Relaxed structures: Li2PdTeO6

In Li2PdTeO6, one Te atom in 4 was replaced by As, Br or Sb. All runs used one cell of 40 atoms, in which the atoms and the lattice relaxed.

Li2PdTeO6 (R3), relaxed in r2SCAN:
{"group": "R3", "cell": {"a": 5.124, "c": 14.273}, "sites": [["Li", "3a", 0, 0, 0.004], ["Li", "3a", 0, 0, 0.7443], ["O", "9b", 0.0174, 0.3136, 0.1334], ["O", "9b", 0.0295, 0.6948, 0.2857], ["Pd", "3a", 0, 0, 0.5383], ["Te", "3a", 0, 0, 0.214]]}

Li2PdTeO6 (R3), relaxed in PBEsol:
{"group": "R3", "cell": {"a": 5.129, "c": 14.284}, "sites": [["Li", "3a", 0, 0, 0.2551], ["Li", "3a", 0, 0, 0.9971], ["O", "9b", 0.0044, 0.6401, 0.0473], ["O", "9b", 0.0367, 0.3502, 0.5336], ["Pd", "3a", 0, 0, 0.4615], ["Te", "3a", 0, 0, 0.7859]]}

Li2PdTeO6 (R3), relaxed in r2SCAN+rVV10:
{"group": "R3", "cell": {"a": 5.109, "c": 14.094}, "sites": [["Li", "3a", 0, 0, 0.2574], ["Li", "3a", 0, 0, 0.9946], ["O", "9b", 0.0023, 0.6396, 0.0466], ["O", "9b", 0.0367, 0.3536, 0.5343], ["Pd", "3a", 0, 0, 0.4621], ["Te", "3a", 0, 0, 0.7855]]}

As substituting for Te in Li2PdTeO6 (R3), 1 in 4, spin-polarized, relaxed in r2SCAN:
{"group": "R3", "cell": {"a": 10.173, "c": 14.221}, "sites": [["As", "3a", 0, 0, 0.2114], ["Li", "3a", 0, 0, 0.0105], ["Li", "3a", 0, 0, 0.7442], ["Li", "9b", 0.0052, 0.505, 0.7442], ["Li", "9b", 0.0066, 0.502, 0.0041], ["O", "9b", 0.002, 0.6812, 0.9536], ["O", "9b", 0.003, 0.1847, 0.9534], ["O", "9b", 0.013, 0.1661, 0.6193], ["O", "9b", 0.0169, 0.3413, 0.4661], ["O", "9b", 0.0183, 0.841, 0.4664], ["O", "9b", 0.1503, 0.1419, 0.1341], ["O", "9b", 0.1568, 0.0112, 0.2806], ["O", "9b", 0.157, 0.6749, 0.4676], ["Pd", "3a", 0, 0, 0.5381], ["Pd", "9b", 0.1701, 0.3403, 0.8716], ["Te", "9b", 0.1671, 0.3346, 0.5479]]}

As substituting for Te in Li2PdTeO6 (R3), 1 in 4, spin-polarized, relaxed in PBEsol:
{"group": "R3", "cell": {"a": 10.182, "c": 14.237}, "sites": [["As", "3a", 0, 0, 0.2115], ["Li", "3a", 0, 0, 0.0103], ["Li", "3a", 0, 0, 0.7447], ["Li", "9b", 0.0053, 0.5052, 0.7449], ["Li", "9b", 0.0071, 0.5019, 0.0031], ["O", "9b", 0.0035, 0.6817, 0.9537], ["O", "9b", 0.0045, 0.1852, 0.9536], ["O", "9b", 0.0121, 0.1646, 0.6196], ["O", "9b", 0.0165, 0.3424, 0.4658], ["O", "9b", 0.0181, 0.8423, 0.4662], ["O", "9b", 0.1514, 0.1422, 0.1341], ["O", "9b", 0.1557, 0.6735, 0.4672], ["O", "9b", 0.1581, 0.012, 0.2809], ["Pd", "3a", 0, 0, 0.5384], ["Pd", "9b", 0.1701, 0.3402, 0.8717], ["Te", "9b", 0.1671, 0.3346, 0.5479]]}

As substituting for Te in Li2PdTeO6 (R3), 1 in 4, spin-polarized, relaxed in r2SCAN+rVV10:
{"group": "R3", "cell": {"a": 10.144, "c": 14.05}, "sites": [["As", "3a", 0, 0, 0.2119], ["Li", "3a", 0, 0, 0.0114], ["Li", "3a", 0, 0, 0.7426], ["Li", "9b", 0.005, 0.5049, 0.7426], ["Li", "9b", 0.0066, 0.5019, 0.0056], ["O", "9b", 0.0024, 0.681, 0.9545], ["O", "9b", 0.0034, 0.1844, 0.9544], ["O", "9b", 0.0124, 0.1657, 0.6203], ["O", "9b", 0.0166, 0.3409, 0.4652], ["O", "9b", 0.0181, 0.8407, 0.4655], ["O", "9b", 0.1501, 0.1423, 0.1334], ["O", "9b", 0.1572, 0.0112, 0.2816], ["O", "9b", 0.1574, 0.6751, 0.4666], ["Pd", "3a", 0, 0, 0.5377], ["Pd", "9b", 0.1701, 0.3403, 0.8713], ["Te", "9b", 0.1671, 0.3346, 0.5483]]}

Br substituting for Te in Li2PdTeO6 (R3), 1 in 4, spin-polarized, relaxed in r2SCAN:
{"group": "R3", "cell": {"a": 10.237, "c": 14.201}, "sites": [["Br", "3a", 0, 0, 0.2134], ["Li", "3a", 0, 0, 0.0074], ["Li", "3a", 0, 0, 0.7452], ["Li", "9b", 0.1653, 0.3364, 0.0761], ["Li", "9b", 0.1662, 0.8292, 0.3369], ["O", "9b", 0.0005, 0.18, 0.9515], ["O", "9b", 0.0025, 0.6835, 0.9535], ["O", "9b", 0.0162, 0.8403, 0.4669], ["O", "9b", 0.0163, 0.1669, 0.6196], ["O", "9b", 0.0184, 0.3404, 0.4663], ["O", "9b", 0.1511, 0.1397, 0.1349], ["O", "9b", 0.1558, 0.6759, 0.4651], ["O", "9b", 0.1723, 0.4925, 0.9526], ["Pd", "3a", 0, 0, 0.5386], ["Pd", "9b", 0.1654, 0.3354, 0.8718], ["Te", "9b", 0.1652, 0.8314, 0.5468]]}

Br substituting for Te in Li2PdTeO6 (R3), 1 in 4, spin-polarized, relaxed in PBEsol:
{"group": "R3", "cell": {"a": 10.239, "c": 14.21}, "sites": [["Br", "3a", 0, 0, 0.2136], ["Li", "3a", 0, 0, 0.0073], ["Li", "3a", 0, 0, 0.7451], ["Li", "9b", 0.1653, 0.3342, 0.0775], ["Li", "9b", 0.1656, 0.831, 0.3361], ["O", "9b", 0.0025, 0.1814, 0.9523], ["O", "9b", 0.0036, 0.6834, 0.9537], ["O", "9b", 0.0145, 0.1651, 0.6199], ["O", "9b", 0.0167, 0.8418, 0.4665], ["O", "9b", 0.018, 0.3418, 0.466], ["O", "9b", 0.154, 0.1413, 0.1338], ["O", "9b", 0.155, 0.6743, 0.4653], ["O", "9b", 0.1721, 0.0143, 0.2854], ["Pd", "3a", 0, 0, 0.5386], ["Pd", "9b", 0.1663, 0.3357, 0.8718], ["Te", "9b", 0.1659, 0.832, 0.5472]]}

Br substituting for Te in Li2PdTeO6 (R3), 1 in 4, spin-polarized, relaxed in r2SCAN+rVV10:
{"group": "R3", "cell": {"a": 10.207, "c": 14.029}, "sites": [["Br", "3a", 0, 0, 0.2137], ["Li", "3a", 0, 0, 0.0086], ["Li", "3a", 0, 0, 0.7434], ["Li", "9b", 0.1652, 0.3353, 0.075], ["Li", "9b", 0.166, 0.8294, 0.3383], ["O", "9b", 0.0011, 0.1801, 0.9526], ["O", "9b", 0.0028, 0.6834, 0.9545], ["O", "9b", 0.0155, 0.1664, 0.6205], ["O", "9b", 0.0161, 0.8399, 0.466], ["O", "9b", 0.0181, 0.3401, 0.4654], ["O", "9b", 0.1513, 0.1403, 0.1337], ["O", "9b", 0.1564, 0.6762, 0.4644], ["O", "9b", 0.1724, 0.4929, 0.9532], ["Pd", "3a", 0, 0, 0.5381], ["Pd", "9b", 0.1656, 0.3354, 0.8714], ["Te", "9b", 0.1654, 0.8316, 0.5474]]}

Sb substituting for Te in Li2PdTeO6 (R3), 1 in 4, spin-polarized, relaxed in r2SCAN:
{"group": "R3", "cell": {"a": 10.264, "c": 14.253}, "sites": [["Li", "3a", 0, 0, 0.0056], ["Li", "3a", 0, 0, 0.7452], ["Li", "9b", 0.1654, 0.3343, 0.3366], ["Li", "9b", 0.1671, 0.8322, 0.0761], ["O", "9b", 0.0004, 0.6816, 0.9521], ["O", "9b", 0.0147, 0.1662, 0.6191], ["O", "9b", 0.0179, 0.3428, 0.4669], ["O", "9b", 0.019, 0.843, 0.4668], ["O", "9b", 0.1537, 0.4869, 0.6186], ["O", "9b", 0.1579, 0.678, 0.4658], ["O", "9b", 0.1617, 0.1519, 0.1335], ["O", "9b", 0.1745, 0.0168, 0.2874], ["Pd", "3a", 0, 0, 0.5385], ["Pd", "9b", 0.0001, 0.5009, 0.5383], ["Sb", "3a", 0, 0, 0.2174], ["Te", "9b", 0.1661, 0.3336, 0.5471]]}

Sb substituting for Te in Li2PdTeO6 (R3), 1 in 4, spin-polarized, relaxed in PBEsol:
{"group": "R3", "cell": {"a": 10.275, "c": 14.255}, "sites": [["Li", "3a", 0, 0, 0.0057], ["Li", "3a", 0, 0, 0.7457], ["Li", "9b", 0.1651, 0.3336, 0.3353], ["Li", "9b", 0.1668, 0.8323, 0.0768], ["O", "9b", 0.0013, 0.1801, 0.9522], ["O", "9b", 0.0017, 0.6822, 0.9524], ["O", "9b", 0.0136, 0.1646, 0.6193], ["O", "9b", 0.0177, 0.3441, 0.4665], ["O", "9b", 0.0188, 0.8443, 0.4664], ["O", "9b", 0.1566, 0.6765, 0.4653], ["O", "9b", 0.1628, 0.1525, 0.1335], ["O", "9b", 0.1751, 0.4906, 0.9545], ["Pd", "3a", 0, 0, 0.5386], ["Pd", "9b", 0.0003, 0.501, 0.5385], ["Sb", "3a", 0, 0, 0.2174], ["Te", "9b", 0.1661, 0.3336, 0.5471]]}

Sb substituting for Te in Li2PdTeO6 (R3), 1 in 4, spin-polarized, relaxed in r2SCAN+rVV10:
{"group": "R3", "cell": {"a": 10.234, "c": 14.077}, "sites": [["Li", "3a", 0, 0, 0.0075], ["Li", "3a", 0, 0, 0.7434], ["Li", "9b", 0.1656, 0.3343, 0.3381], ["Li", "9b", 0.1672, 0.8324, 0.0746], ["O", "9b", 0.0004, 0.1795, 0.9529], ["O", "9b", 0.0008, 0.6814, 0.953], ["O", "9b", 0.0141, 0.1657, 0.6201], ["O", "9b", 0.0177, 0.3424, 0.4659], ["O", "9b", 0.0188, 0.8426, 0.4658], ["O", "9b", 0.1583, 0.6782, 0.4648], ["O", "9b", 0.1613, 0.1519, 0.1324], ["O", "9b", 0.1749, 0.4917, 0.955], ["Pd", "3a", 0, 0, 0.5381], ["Pd", "9b", 0.0001, 0.5009, 0.5379], ["Sb", "3a", 0, 0, 0.218], ["Te", "9b", 0.1661, 0.3336, 0.5475]]}
